Relaxed surfaces of CuGa (P6/mmm)

Miller indices refer to the conventional cell with roughly a = 5.0 Å, c = 4.2 Å. A slab's termination, or an adsorbate's site, needn't be the most stable one. Unless it was free, the lattice is the bulk crystal's, which may come from another functional.

A (0001) slab (6 Cu and 6 Ga atoms), relaxed in RPBE with the first 6 atoms held:
12
Lattice="5.148 0 0 -2.574 4.4583 0 0 0 20.5333" pbc="T T F"
Ga 2.574 1.486 9.201
Ga 0 2.972 9.201
Ga 0 0 11.332
Cu 2.574 0 11.332
Cu -1.287 2.229 11.332
Cu 1.287 2.229 11.332
Ga 0 0 6.79
Cu 2.574 0 7.094
Cu -1.287 2.229 7.094
Cu 1.287 2.229 7.094
Ga 2.574 1.486 13.597
Ga 0 2.972 13.597

A (0001) slab (6 Cu and 6 Ga atoms), relaxed in RPBE with the first 6 atoms held:
12
Lattice="5.148 0 0 -2.574 4.4583 0 0 0 20.5333" pbc="T T F"
Ga 0 0 5.54
Cu 2.574 0 5.844
Cu -1.287 2.229 5.844
Cu 1.287 2.229 5.844
Ga 2.574 1.486 7.951
Ga 0 2.972 7.951
Cu 2.574 0 10.087
Cu -1.287 2.229 10.087
Cu 1.287 2.229 10.087
Ga 0 0 10.306
Ga 2.574 1.486 12.37
Ga 0 2.972 12.37

A (0001) slab with H added as an adsorbate (6 Cu, 6 Ga and 1 H atoms), relaxed in RPBE with the first 6 atoms held:
13
Lattice="5.148 0 0 -2.574 4.4583 0 0 0 20.5333" pbc="T T F"
Ga 0 0 5.54
Cu 2.574 0 5.844
Cu -1.287 2.229 5.844
Cu 1.287 2.229 5.844
Ga 2.574 1.486 7.951
Ga 0 2.972 7.951
Cu 2.574 0 10.066
Ga 0 0 10.199
Cu -1.287 2.229 10.15
Cu 1.287 2.229 10.15
Ga 2.574 1.692 12.413
Ga 0 2.767 12.413
H 2.574 0 13.073

A (0001) slab with H added as an adsorbate (6 Cu, 6 Ga and 1 H atoms), relaxed in RPBE with the first 6 atoms held:
13
Lattice="5.148 0 0 -2.574 4.4583 0 0 0 20.5333" pbc="T T F"
Ga 2.574 1.486 5.686
Ga 0 2.972 5.686
Ga 0 0 7.951
Cu 2.574 0 7.951
Cu -1.287 2.229 7.951
Cu 1.287 2.229 7.951
Ga 2.574 1.486 10.073
Ga 0 2.972 10.182
Cu 2.574 0.008 12.285
Cu 1.294 2.225 12.285
Cu 3.854 2.225 12.285
Ga 0 0 12.405
H 2.574 1.486 13.246

A (0001) slab with H added as an adsorbate (6 Cu, 6 Ga and 1 H atoms), relaxed in RPBE with the first 6 atoms held:
13
Lattice="5.148 0 0 -2.574 4.4583 0 0 0 20.5333" pbc="T T F"
Ga 0 0 5.54
Cu 2.574 0 5.844
Cu -1.287 2.229 5.844
Cu 1.287 2.229 5.844
Ga 2.574 1.486 7.951
Ga 0 2.972 7.951
Cu 3.857 2.227 10.049
Cu 1.261 2.219 10.111
Cu -0.022 4.441 10.111
Ga 2.547 4.443 10.144
Ga 2.629 1.518 12.226
Ga -0.107 2.91 12.221
H 0.222 3.1 13.756

A (0001) slab with CH3 added as an adsorbate (1 C, 6 Cu, 6 Ga and 3 H atoms), relaxed in RPBE with the first 6 atoms held:
16
Lattice="5.148 0 0 -2.574 4.4583 0 0 0 20.5333" pbc="T T F"
Ga 0 0 5.54
Cu 2.574 0 5.844
Cu -1.287 2.229 5.844
Cu 1.287 2.229 5.844
Ga 2.574 1.486 7.951
Ga 0 2.972 7.951
Cu -1.26 2.244 10.131
Cu 1.295 2.254 10.071
Cu 0.025 4.453 10.071
Ga 0.027 0.016 10.153
Ga 2.484 1.434 12.179
Ga 0.094 3.026 12.277
C -0.156 2.882 14.292
H -0.19 1.827 14.591
H -1.087 3.381 14.591
H 0.694 3.373 14.784

A (0001) slab with CH3 added as an adsorbate (1 C, 6 Cu, 6 Ga and 3 H atoms), relaxed in RPBE with the first 6 atoms held:
16
Lattice="5.148 0 0 -2.574 4.4583 0 0 0 20.5333" pbc="T T F"
Ga 2.574 1.486 5.686
Ga 0 2.972 5.686
Ga 0 0 7.951
Cu 2.574 0 7.951
Cu -1.287 2.229 7.951
Cu 1.287 2.229 7.951
Ga 2.574 1.486 10.108
Ga 0 2.972 10.105
Cu -1.286 2.23 12.182
Cu 1.286 2.23 12.182
Cu 0 4.457 12.182
Ga 0 0 13.139
C 0 0 15.174
H 0.895 0.517 15.547
H 4.253 0.517 15.547
H 2.574 3.424 15.547
